Relaxed surfaces of ZrCoGa2Al3 (Cmmm)

Miller indices refer to the conventional cell with roughly a = 8.2 Å, b = 8.2 Å, c = 6.6 Å. A slab's termination, or an adsorbate's site, needn't be the most stable one. Unless it was free, the lattice is the bulk crystal's, which may come from another functional.

A (001) slab with H added as an adsorbate (24 Al, 8 Co, 16 Ga, 1 H and 8 Zr atoms), relaxed in r2SCAN with the first 28 atoms held:
57
Lattice="8.1478 0 0 0 8.1659 0 0 0 26.281" pbc="T T F"
Al 4.074 0.465 6.273
Al 1.464 2.05 6.286
Al 6.683 2.05 6.286
Ga 4.074 3.335 6.325
Al 0 4.548 6.273
Al 2.609 6.133 6.286
Al 5.538 6.133 6.286
Ga 0 7.418 6.325
Co 2.03 0.009 7.519
Co 6.118 0.009 7.519
Co 2.044 4.092 7.519
Co 6.104 4.092 7.519
Ga 0 0.149 8.794
Al 2.174 2.043 8.78
Al 5.974 2.043 8.78
Al 0 3.951 8.775
Ga 4.074 4.232 8.794
Al 1.9 6.126 8.78
Al 6.248 6.126 8.78
Al 4.074 8.034 8.775
Zr 2.007 0 10.874
Zr 6.141 0 10.874
Ga 4.074 2.001 10.874
Ga 0 2.082 10.874
Zr 2.067 4.083 10.874
Zr 6.081 4.083 10.874
Ga 0 6.084 10.874
Ga 4.074 6.165 10.874
Al 4.074 0.011 12.948
Al 2.032 2.04 12.929
Al 6.116 2.04 12.929
Al 0 4.091 12.918
Ga 4.074 4.07 12.922
Al 2.045 6.126 12.93
Al 6.103 6.126 12.93
Ga 0 8.155 12.916
Co 2.046 0.002 14.21
Co 6.102 0.002 14.21
Co 2.034 4.082 14.192
Co 6.114 4.082 14.192
Al 4.074 0 15.533
Al 2.03 2.044 15.508
Al 6.118 2.044 15.508
Al 0 4.1 15.475
Ga 4.074 4.089 15.516
Al 2.066 6.123 15.507
Al 6.081 6.123 15.507
Ga 0 8.159 15.484
Zr 2.05 4.077 17.437
Zr 6.098 4.077 17.437
Zr 1.919 0.005 17.455
Zr 6.229 0.005 17.455
Ga 0 6.024 17.529
Ga 4.074 2.007 17.552
Ga 4.074 6.171 17.595
Ga 0 2.186 17.666
H 0 0.354 18.396

A (001) slab with H added as an adsorbate (24 Al, 8 Co, 16 Ga, 1 H and 8 Zr atoms), relaxed in r2SCAN with the first 28 atoms held:
57
Lattice="8.1478 0 0 0 8.1659 0 0 0 26.281" pbc="T T F"
Ga 4.074 2.021 6.203
Ga 0 2.062 6.203
Ga 0 6.104 6.203
Ga 4.074 6.145 6.203
Zr 2.016 0 6.368
Zr 6.131 0 6.368
Zr 2.058 4.083 6.368
Zr 6.09 4.083 6.368
Ga 0 0 8.272
Al 4.074 0.001 8.284
Al 2.036 2.042 8.287
Al 6.111 2.042 8.287
Al 0 4.084 8.284
Ga 4.074 4.083 8.272
Al 2.037 6.125 8.287
Al 6.11 6.125 8.287
Co 2.043 0 9.579
Co 6.105 0 9.579
Co 2.031 4.083 9.579
Co 6.117 4.083 9.579
Ga 0 0 10.874
Al 4.074 0 10.86
Al 2.037 2.041 10.864
Al 6.111 2.041 10.864
Al 0 4.083 10.86
Ga 4.074 4.083 10.874
Al 2.037 6.124 10.864
Al 6.111 6.124 10.864
Zr 2.011 0 12.924
Zr 6.13 0.003 12.922
Ga 4.073 2.007 12.9
Ga 8.144 2.084 12.916
Zr 2.064 4.08 12.929
Zr 6.094 4.093 12.934
Ga 0.001 6.086 12.915
Ga 4.077 6.156 12.91
Ga 8.122 8.144 14.948
Al 4.082 0.055 14.992
Al 2.03 2.056 14.996
Al 6.106 2.069 14.981
Ga 4.103 3.989 15.023
Al 0.024 4.124 15.032
Al 2.116 6.094 14.974
Al 6.05 6.139 15.01
Co 2.021 8.139 16.148
Co 6.103 0.041 16.296
Co 2.088 4.077 16.328
Co 6.157 4.119 16.355
Ga 0.076 0.188 17.547
Al 6.362 2.047 17.519
Ga 4.105 4.851 17.498
Al 1.778 6.187 17.536
Al 4.022 8.006 17.545
Al 2.141 1.964 17.559
Al 0.089 4.019 17.614
Al 6.491 6.2 17.565
H 3.513 1.36 18.543

A (001) slab with H added as an adsorbate (24 Al, 8 Co, 16 Ga, 1 H and 8 Zr atoms), relaxed in r2SCAN with the first 28 atoms held:
57
Lattice="8.1478 0 0 0 8.1659 0 0 0 26.281" pbc="T T F"
Ga 4.074 2.021 6.203
Ga 0 2.062 6.203
Ga 0 6.104 6.203
Ga 4.074 6.145 6.203
Zr 2.016 0 6.368
Zr 6.131 0 6.368
Zr 2.058 4.083 6.368
Zr 6.09 4.083 6.368
Ga 0 0 8.272
Al 4.074 0.001 8.284
Al 2.036 2.042 8.287
Al 6.111 2.042 8.287
Al 0 4.084 8.284
Ga 4.074 4.083 8.272
Al 2.037 6.125 8.287
Al 6.11 6.125 8.287
Co 2.043 0 9.579
Co 6.105 0 9.579
Co 2.031 4.083 9.579
Co 6.117 4.083 9.579
Ga 0 0 10.874
Al 4.074 0 10.86
Al 2.037 2.041 10.864
Al 6.111 2.041 10.864
Al 0 4.083 10.86
Ga 4.074 4.083 10.874
Al 2.037 6.124 10.864
Al 6.111 6.124 10.864
Zr 2.012 0.004 12.933
Ga 4.075 2.004 12.909
Ga 0.001 2.076 12.894
Zr 2.059 4.079 12.932
Zr 6.09 4.086 12.924
Ga 0 6.088 12.905
Ga 4.072 6.162 12.904
Zr 6.133 8.16 12.929
Ga 8.14 0.14 15.004
Al 2.103 2.042 15.038
Al 6.045 2.04 14.962
Al 8.14 3.951 15
Ga 4.078 4.178 14.969
Al 1.91 6.134 14.987
Al 6.225 6.126 15.013
Al 4.071 8.077 15.003
Co 2.024 4.111 16.241
Co 2.029 0.001 16.267
Co 6.102 0.015 16.307
Co 6.111 4.084 16.303
Al 6.112 2.055 17.507
Ga 4.012 3.681 17.524
Al 0.01 4.672 17.452
Al 2.511 6.122 17.501
Al 5.596 6.125 17.53
Ga 0.006 7.446 17.463
Al 4.025 0.282 17.55
Al 1.806 2.062 17.627
H 0.834 2.136 18.927

A (001) slab with N added as an adsorbate (24 Al, 8 Co, 16 Ga, 1 N and 8 Zr atoms), relaxed in r2SCAN with the first 28 atoms held:
57
Lattice="8.1478 0 0 0 8.1659 0 0 0 26.281" pbc="T T F"
Ga 4.074 2.021 6.203
Ga 0 2.062 6.203
Ga 0 6.104 6.203
Ga 4.074 6.145 6.203
Zr 2.016 0 6.368
Zr 6.131 0 6.368
Zr 2.058 4.083 6.368
Zr 6.09 4.083 6.368
Ga 0 0 8.272
Al 4.074 0.001 8.284
Al 2.036 2.042 8.287
Al 6.111 2.042 8.287
Al 0 4.084 8.284
Ga 4.074 4.083 8.272
Al 2.037 6.125 8.287
Al 6.11 6.125 8.287
Co 2.043 0 9.579
Co 6.105 0 9.579
Co 2.031 4.083 9.579
Co 6.117 4.083 9.579
Ga 0 0 10.874
Al 4.074 0 10.86
Al 2.037 2.041 10.864
Al 6.111 2.041 10.864
Al 0 4.083 10.86
Ga 4.074 4.083 10.874
Al 2.037 6.124 10.864
Al 6.111 6.124 10.864
Zr 2.025 0.004 12.926
Zr 6.123 0.004 12.926
Ga 4.074 2.007 12.919
Ga 0 2.075 12.914
Zr 2.059 4.077 12.927
Zr 6.088 4.077 12.927
Ga 0 6.088 12.897
Ga 4.074 6.153 12.91
Ga 0 8.064 14.941
Al 1.946 2.055 15.035
Al 6.202 2.055 15.035
Ga 4.074 3.953 15.039
Al 0 4.183 15.025
Al 2.14 6.119 14.994
Al 6.008 6.119 14.994
Al 4.074 0.075 15.054
Co 1.989 8.155 16.213
Co 6.158 8.155 16.213
Co 2.044 4.1 16.288
Co 6.103 4.1 16.288
Ga 0 0.688 17.473
Ga 4.074 5.045 17.46
Al 1.497 6.169 17.514
Al 6.651 6.169 17.514
Al 2.536 2.066 17.581
Al 5.612 2.066 17.581
Al 0 3.698 17.555
Al 4.074 7.964 17.653
N 4.074 1.508 18.401

A (001) slab (24 Al, 8 Co, 16 Ga and 8 Zr atoms), relaxed in r2SCAN with the first 28 atoms held:
56
Lattice="8.1478 0 0 0 8.1659 0 0 0 26.281" pbc="T T F"
Ga 4.074 2.021 6.203
Ga 0 2.062 6.203
Ga 0 6.104 6.203
Ga 4.074 6.145 6.203
Zr 2.016 0 6.368
Zr 6.131 0 6.368
Zr 2.058 4.083 6.368
Zr 6.09 4.083 6.368
Ga 0 0 8.272
Al 4.074 0.001 8.284
Al 2.036 2.042 8.287
Al 6.111 2.042 8.287
Al 0 4.084 8.284
Ga 4.074 4.083 8.272
Al 2.037 6.125 8.287
Al 6.11 6.125 8.287
Co 2.043 0 9.579
Co 6.105 0 9.579
Co 2.031 4.083 9.579
Co 6.117 4.083 9.579
Ga 0 0 10.874
Al 4.074 0 10.86
Al 2.037 2.041 10.864
Al 6.111 2.041 10.864
Al 0 4.083 10.86
Ga 4.074 4.083 10.874
Al 2.037 6.124 10.864
Al 6.111 6.124 10.864
Zr 2.015 0 12.924
Zr 6.132 0 12.924
Ga 4.074 2.006 12.904
Ga 0 2.075 12.906
Zr 2.058 4.083 12.923
Zr 6.09 4.083 12.923
Ga 0 6.088 12.904
Ga 4.074 6.159 12.907
Al 4.074 0.137 15.016
Al 1.9 2.041 15.011
Al 6.248 2.041 15.011
Ga 4.074 3.942 14.996
Al 0 4.216 15.019
Al 2.17 6.123 15.009
Al 5.978 6.123 15.009
Ga 0 8.02 14.994
Co 2.045 4.073 16.269
Co 6.102 4.073 16.269
Co 2.03 8.157 16.266
Co 6.117 8.157 16.266
Ga 0 0.744 17.473
Al 2.615 2.031 17.504
Al 5.533 2.031 17.504
Al 0 3.608 17.519
Ga 4.074 4.825 17.48
Al 1.461 6.117 17.505
Al 6.687 6.117 17.505
Al 4.074 7.695 17.514

A (111) slab (12 Al, 4 Co, 8 Ga and 4 Zr atoms), relaxed in r2SCAN:
28
Lattice="5.7678 0 0 -0.0128 8.8084 0 0 0 22.0352" pbc="T T F"
Ga -0.002 2.178 7.374
Al 2.873 2.171 7.406
Ga 4.271 4.761 7.544
Al 2.85 7.233 7.776
Al 5.724 7.212 7.768
Co 4.326 0.375 7.858
Zr 1.4 4.672 7.875
Al 0.026 0.309 9.606
Al 2.876 0.286 9.626
Ga 1.452 2.815 9.943
Co 1.428 7.211 9.947
Zr 4.331 2.832 10.006
Ga 5.714 5.338 10.132
Al 2.939 5.367 10.122
Ga 0.028 7.248 11.903
Al 2.803 7.218 11.914
Zr 1.424 0.944 12.03
Ga 4.303 0.961 12.092
Co 4.314 5.374 12.089
Al 2.878 3.491 12.41
Al 5.728 3.468 12.429
Co 1.429 3.402 14.177
Zr 4.342 7.913 14.16
Al 0.018 5.373 14.267
Al 2.892 5.353 14.26
Ga 1.471 7.824 14.491
Al 2.882 1.606 14.63
Ga 5.757 1.598 14.661

A (111) slab with H added as an adsorbate (24 Al, 8 Co, 16 Ga, 1 H and 8 Zr atoms), relaxed in r2SCAN with the first 28 atoms held:
57
Lattice="5.7549 8.8084 0 -5.7806 8.8084 0 0 0 22.0352" pbc="T T F"
Ga -0.002 2.178 6.124
Ga -0.015 10.987 6.124
Al -2.907 10.979 6.156
Al 2.86 10.979 6.156
Ga -1.497 4.761 6.294
Ga -1.509 13.57 6.294
Al -2.917 7.233 6.526
Al -0.044 7.212 6.518
Al 2.85 7.233 6.526
Al -0.057 16.02 6.518
Zr 1.4 4.672 6.625
Co -1.454 9.184 6.608
Co 4.313 9.184 6.608
Zr 1.387 13.48 6.625
Al 0.026 0.309 8.356
Al -2.904 9.094 8.376
Al 0.014 9.117 8.356
Al 2.864 9.094 8.376
Ga 1.452 2.815 8.693
Co -4.339 7.211 8.697
Co 1.428 7.211 8.697
Ga 1.439 11.624 8.693
Zr -1.437 2.832 8.756
Zr -1.45 11.641 8.756
Ga -0.054 5.338 8.882
Al -2.828 5.367 8.872
Al 2.939 5.367 8.872
Ga -0.067 14.146 8.882
Al 2.815 7.228 10.645
Al -2.965 7.212 10.664
Ga 0.025 7.237 10.651
Ga 0.014 16.051 10.653
Co -1.456 5.364 10.84
Zr 1.41 9.744 10.786
Zr -4.358 9.753 10.781
Ga -1.473 9.76 10.834
Ga 4.29 9.771 10.845
Co -1.474 14.177 10.85
Al -2.903 12.285 11.122
Al -0.02 3.477 11.174
Al -0.054 12.275 11.18
Al 2.869 12.294 11.169
Zr -1.427 7.911 12.911
Zr 4.339 7.913 12.906
Co 1.407 12.203 12.934
Co 1.501 3.398 12.955
Al -2.882 5.351 13.011
Al -0.01 5.357 13
Al 2.878 5.375 12.959
Al 0.002 14.181 13.018
Ga -4.306 7.81 13.242
Ga 1.465 7.801 13.239
Ga -0.004 1.623 13.437
Al -2.92 10.358 13.38
Ga -0.029 10.4 13.423
Al 2.863 10.411 13.394
H 2.403 3.865 14.112

A (111) slab with N added as an adsorbate (24 Al, 8 Co, 16 Ga, 1 N and 8 Zr atoms), relaxed in r2SCAN with the first 28 atoms held:
57
Lattice="5.7549 8.8084 0 -5.7806 8.8084 0 0 0 22.0352" pbc="T T F"
Ga -0.002 2.178 6.124
Ga -0.015 10.987 6.124
Al -2.907 10.979 6.156
Al 2.86 10.979 6.156
Ga -1.497 4.761 6.294
Ga -1.509 13.57 6.294
Al -2.917 7.233 6.526
Al -0.044 7.212 6.518
Al 2.85 7.233 6.526
Al -0.057 16.02 6.518
Zr 1.4 4.672 6.625
Co -1.454 9.184 6.608
Co 4.313 9.184 6.608
Zr 1.387 13.48 6.625
Al 0.026 0.309 8.356
Al -2.904 9.094 8.376
Al 0.014 9.117 8.356
Al 2.864 9.094 8.376
Ga 1.452 2.815 8.693
Co -4.339 7.211 8.697
Co 1.428 7.211 8.697
Ga 1.439 11.624 8.693
Zr -1.437 2.832 8.756
Zr -1.45 11.641 8.756
Ga -0.054 5.338 8.882
Al -2.828 5.367 8.872
Al 2.939 5.367 8.872
Ga -0.067 14.146 8.882
Al -2.956 7.231 10.647
Ga 0.022 7.261 10.634
Al 2.802 7.208 10.692
Ga 0.017 16.04 10.686
Ga 4.295 9.736 10.837
Zr -4.348 9.759 10.768
Ga -1.473 9.778 10.84
Zr 1.412 9.764 10.764
Co -1.473 14.167 10.83
Co -1.451 5.382 10.876
Al -2.912 12.293 11.145
Al 2.886 12.274 11.145
Al -0.05 3.443 11.165
Al -0.038 12.278 11.17
Co 1.405 3.343 12.915
Zr -1.422 7.923 12.887
Co 1.451 12.145 12.911
Al -2.915 5.334 12.997
Al 0.064 5.355 13.004
Zr 4.348 7.753 13.05
Al 2.871 5.155 13.18
Ga -4.231 7.896 13.18
Ga 1.406 7.905 13.18
Al 0.051 13.955 13.258
Al -2.899 10.401 13.4
Ga -0.008 10.386 13.446
Al 2.883 10.369 13.401
Ga -0.013 1.56 13.451
N -1.44 14.759 13.955

A (111) slab with N added as an adsorbate (24 Al, 8 Co, 16 Ga, 1 N and 8 Zr atoms), relaxed in r2SCAN with the first 28 atoms held:
57
Lattice="5.7549 8.8084 0 -5.7806 8.8084 0 0 0 22.0352" pbc="T T F"
Ga -0.002 2.178 6.124
Ga -0.015 10.987 6.124
Al -2.907 10.979 6.156
Al 2.86 10.979 6.156
Ga -1.497 4.761 6.294
Ga -1.509 13.57 6.294
Al -2.917 7.233 6.526
Al -0.044 7.212 6.518
Al 2.85 7.233 6.526
Al -0.057 16.02 6.518
Zr 1.4 4.672 6.625
Co -1.454 9.184 6.608
Co 4.313 9.184 6.608
Zr 1.387 13.48 6.625
Al 0.026 0.309 8.356
Al -2.904 9.094 8.376
Al 0.014 9.117 8.356
Al 2.864 9.094 8.376
Ga 1.452 2.815 8.693
Co -4.339 7.211 8.697
Co 1.428 7.211 8.697
Ga 1.439 11.624 8.693
Zr -1.437 2.832 8.756
Zr -1.45 11.641 8.756
Ga -0.054 5.338 8.882
Al -2.828 5.367 8.872
Al 2.939 5.367 8.872
Ga -0.067 14.146 8.882
Al 2.816 7.207 10.648
Ga 0.015 16.043 10.645
Al -2.958 7.226 10.656
Ga 0.028 7.259 10.654
Co -1.449 5.41 10.849
Ga -1.47 9.732 10.771
Zr -4.346 9.754 10.808
Zr 1.419 9.753 10.8
Ga 4.296 9.757 10.832
Co -1.459 14.154 10.846
Al -0.04 3.481 11.145
Al 2.881 12.314 11.146
Al -2.91 12.297 11.171
Al -0.029 12.268 11.169
Co 1.376 3.434 12.919
Zr 4.334 7.893 12.891
Co 1.452 12.239 12.922
Al 2.88 5.342 13.018
Al -2.872 5.369 13.014
Al -0.01 5.38 13.024
Zr -1.432 8.036 13.026
Al 0.011 14.167 13.02
Ga 1.53 7.744 13.142
Ga -4.367 7.758 13.141
Ga -0.068 1.656 13.447
Al 2.843 10.419 13.391
Al -3.06 10.535 13.545
Ga -0.019 10.866 13.827
N -1.501 9.76 14.112
